Relaxed structures: Y0.5Bi0.5ScO3/Ba0.5Ca0.5Zr0.25Hf0.75O3 on SrZr0.75Sn0.25O3(001)

Each layer is strained to the substrate's lattice, and an alloy is one ordered cell. In a superlattice, the layers' middles were held while the interfaces relaxed.

Bulk Y0.5Bi0.5ScO3, strained in its (001) plane, started from a⁻a⁻c⁺ tilts (Y0.5Bi0.5ScO3), relaxed in r2SCAN:
{"group": "P2_1/m", "cell": {"a": 5.79, "b": 7.789, "c": 5.79, "beta": 90.0}, "sites": [["Bi", "2e", 0.0118, 0.25, 0.5342], ["O", "2e", 0.1255, 0.75, 0.0314], ["O", "2e", 0.3814, 0.75, 0.558], ["O", "4f", 0.1961, 0.0636, 0.3045], ["O", "4f", 0.3197, 0.0562, 0.8157], ["Sc", "2a", 0, 0, 0], ["Sc", "2d", 0.5, 0, 0.5], ["Y", "2e", 0.4984, 0.25, 0.0514]]}

Bulk Y0.5Bi0.5ScO3, strained in its (001) plane, started from a⁻a⁻c⁻ tilts (Y0.5Bi0.5ScO3), relaxed in r2SCAN:
{"group": "P2/c", "cell": {"a": 5.79, "b": 5.79, "c": 7.838, "beta": 90.24}, "sites": [["Bi", "2e", 0, 0.0153, 0.25], ["O", "2e", 0, 0.4072, 0.25], ["O", "2f", 0.5, 0.1048, 0.25], ["O", "4g", 0.1892, 0.1878, 0.5403], ["O", "4g", 0.3205, 0.3221, 0.9564], ["Sc", "2c", 0, 0.5, 0], ["Sc", "2d", 0.5, 0, 0], ["Y", "2f", 0.5, 0.4856, 0.25]]}

A superlattice of the two layers (5 Ba, 6 Bi, 6 Ca, 8 Hf, 72 O, 13 Sc, 7 Y and 3 Zr atoms), relaxed in r2SCAN:
120
Lattice="5.79 0 0 0 5.79 0 -0.0087 0.013 47.9565" pbc="T T T"
Zr 5.761 5.746 0.008
O 4.057 1.089 0.123
Sc 3.007 2.907 0.052
O 4.796 3.94 0.479
Ba 2.914 5.683 2.046
O 0.242 0.316 2.072
O 2.44 2.8 2.072
Ca 0.058 2.729 2.241
O 4.544 4.111 3.766
O 4.147 1.268 4.042
Hf 2.864 2.887 4.106
Hf 5.769 5.765 4.125
O 1.596 4.511 4.19
O 1.177 1.682 4.497
Ba 2.832 0.064 6.167
Ca 5.695 2.993 6.178
O 3.272 3.061 6.178
O 5.567 5.424 6.176
O 1.198 1.712 7.832
Zr 5.787 0.005 8.234
O 4.127 1.249 8.231
Hf 2.892 2.9 8.234
O 1.657 4.55 8.238
O 4.586 4.087 8.637
O 0.185 0.393 10.302
O 2.513 2.709 10.294
Ca 0.084 2.816 10.307
Ba 2.95 5.738 10.297
O 4.572 4.115 11.96
O 1.627 4.533 12.347
Hf 5.785 0.007 12.351
O 4.154 1.271 12.356
Hf 2.89 2.902 12.351
O 1.209 1.689 12.742
Ba 2.83 0.066 14.405
Ca 5.696 2.988 14.395
O 3.267 3.095 14.409
O 5.595 5.411 14.4
O 1.178 1.717 16.098
O 1.657 4.556 16.418
Hf 2.864 2.9 16.482
Zr 5.781 5.763 16.488
O 4.133 1.266 16.564
O 4.57 4.083 16.854
Ca 0.014 2.715 18.448
O 0.264 0.291 18.556
O 2.438 2.822 18.563
Ba 2.931 5.706 18.572
O 4.713 4.023 20.158
O 4.169 1.215 20.42
Hf 0.01 0.007 20.649
Hf 2.979 2.921 20.625
O 1.779 4.606 21.027
O 1.345 1.595 21.052
O 3.521 2.66 22.577
Ca 0.066 3.156 22.601
O 5.115 5.504 22.56
Y 2.889 0.368 22.715
O 1.202 1.719 24.018
O 1.821 4.712 24.071
Sc 0.051 0.038 24.541
Sc 2.85 2.916 24.516
O 3.916 1.028 24.873
O 4.667 4.032 25.022
O 0.734 0.154 26.5
Bi 5.722 2.771 26.472
O 2.21 3.26 26.496
Y 2.928 5.509 26.479
O 4.653 4.048 27.944
O 3.939 1.084 27.987
Sc 0.005 0.025 28.453
Sc 2.895 2.905 28.458
O 1.839 4.718 28.92
O 1.153 1.761 28.975
Y 2.874 0.306 30.419
O 3.577 2.57 30.414
Bi 0.076 3.105 30.412
O 5.057 5.622 30.412
O 1.127 1.776 31.884
O 1.843 4.736 31.942
Sc 5.781 0.013 32.379
Sc 2.886 2.908 32.379
O 3.93 1.08 32.817
O 4.646 4.04 32.875
O 0.718 0.195 34.327
Bi 5.713 2.71 34.327
O 2.2 3.244 34.327
Y 2.896 5.505 34.327
O 3.93 1.08 35.836
O 4.646 4.04 35.778
Sc 5.781 0.013 36.274
Sc 2.886 2.908 36.274
O 1.843 4.736 36.711
O 1.127 1.776 36.769
Y 2.877 0.311 38.221
O 3.573 2.572 38.221
Bi 0.06 3.106 38.221
O 5.055 5.621 38.221
O 1.138 1.773 39.67
O 1.852 4.735 39.725
Sc 0.007 0.013 40.164
Sc 2.891 2.911 40.167
O 3.95 1.087 40.623
O 4.666 4.033 40.647
O 0.738 0.187 42.11
Bi 5.718 2.715 42.104
O 2.2 3.249 42.11
Y 2.921 5.508 42.128
O 4.64 4.057 43.521
O 3.933 1.065 43.671
Sc 0.024 5.779 44.04
Sc 2.895 2.927 44.065
O 1.847 4.734 44.503
O 1.162 1.745 44.583
Y 2.891 0.365 45.982
O 3.577 2.641 45.989
O 5.093 5.546 45.992
Bi 0.097 3.047 46.085
O 1.243 1.643 47.47
O 1.801 4.664 47.546
